Relaxed structures from a DFT study of the aqueous oxidation of the Si-H bond of Si(SiH3)2(OH)-H (a cluster model of silicon) by HO2⁻; 3 further explicit waters, multistep oxidation

They can include metastable forms and fragments. Learned potentials proposed many of the starting structures.

The reactants' complex (15 H, 6 O and 3 Si atoms, charge -1, singlet), relaxed in B3LYP-D4 in a continuum of water:
24
pbc="F F F"
O 0.145 0.121 -1.078
Si 0.881 1.21 -0.127
Si 2.943 0.418 0.704
Si -0.454 1.842 1.714
H 1.2 2.482 -0.858
O 0.139 -2.345 -0.298
O -0.14 -2.2 1.113
O 1.099 -0.339 -3.518
O -2.756 -1.541 1.009
O -2.479 0.079 -1.14
H 0.174 -1.377 -0.616
H 3.854 -0.005 -0.399
H 2.768 -0.757 1.603
H 3.652 1.472 1.485
H 0.222 2.896 2.525
H -0.729 0.694 2.622
H -1.773 2.391 1.286
H -1.12 -2.014 1.122
H 1.95 -0.78 -3.383
H 0.757 -0.162 -2.595
H -2.735 -0.935 0.22
H -3.331 -2.276 0.749
H -2.796 0.982 -0.992
H -1.473 0.147 -1.147

The products' complex (15 H, 6 O and 3 Si atoms, charge -1, singlet), relaxed in B3LYP-D4 in a continuum of water:
24
pbc="F F F"
O -0.347 0.665 0.492
Si 0.678 0.089 -0.609
Si -0.151 -1.964 -1.454
Si 1.041 1.618 -2.373
H 1.162 -1.52 2.466
O 2.211 -0.204 -0.01
O 2.022 -1.899 2.148
O -0.274 -0.583 2.814
O -0.826 3.27 0.554
O -2.954 0.101 0.271
H 1.81 -2.8 1.862
H -0.365 -2.954 -0.357
H 0.775 -2.601 -2.435
H -1.461 -1.798 -2.147
H -0.253 2.056 -2.969
H 1.847 1.018 -3.476
H 1.759 2.845 -1.922
H 2.244 -0.846 0.743
H -1.065 -1.141 2.854
H -0.343 -0.092 1.937
H -0.644 2.285 0.529
H -1.491 3.413 -0.135
H -3.392 0.721 0.871
H -1.982 0.321 0.347

An intermediate (15 H, 6 O and 3 Si atoms, charge -1, singlet), relaxed in B3LYP-D4 in a continuum of water:
24
pbc="F F F"
O -1.801 1.12 0.301
Si -0.388 0.431 -0.61
Si 1.208 0.923 1.071
Si -0.554 2.013 -2.351
H -1.136 -0.858 -0.708
O 0.889 -0.608 -1.577
O 2.17 0.062 -1.726
O 1.272 -2.824 -0.08
O -2.295 -0.619 2.289
O -0.141 -2.435 2.341
H -1.697 2.03 0.618
H 2.295 -0.082 1.239
H 1.88 2.232 0.813
H 0.56 1.076 2.408
H -1.798 1.798 -3.149
H 0.575 1.986 -3.329
H -0.636 3.41 -1.832
H 2.071 0.529 -2.575
H 2.203 -2.843 0.187
H 1.187 -2.012 -0.65
H -3.114 -1.08 2.054
H -2.165 0.056 1.567
H 0.292 -2.511 1.463
H -0.877 -1.793 2.234
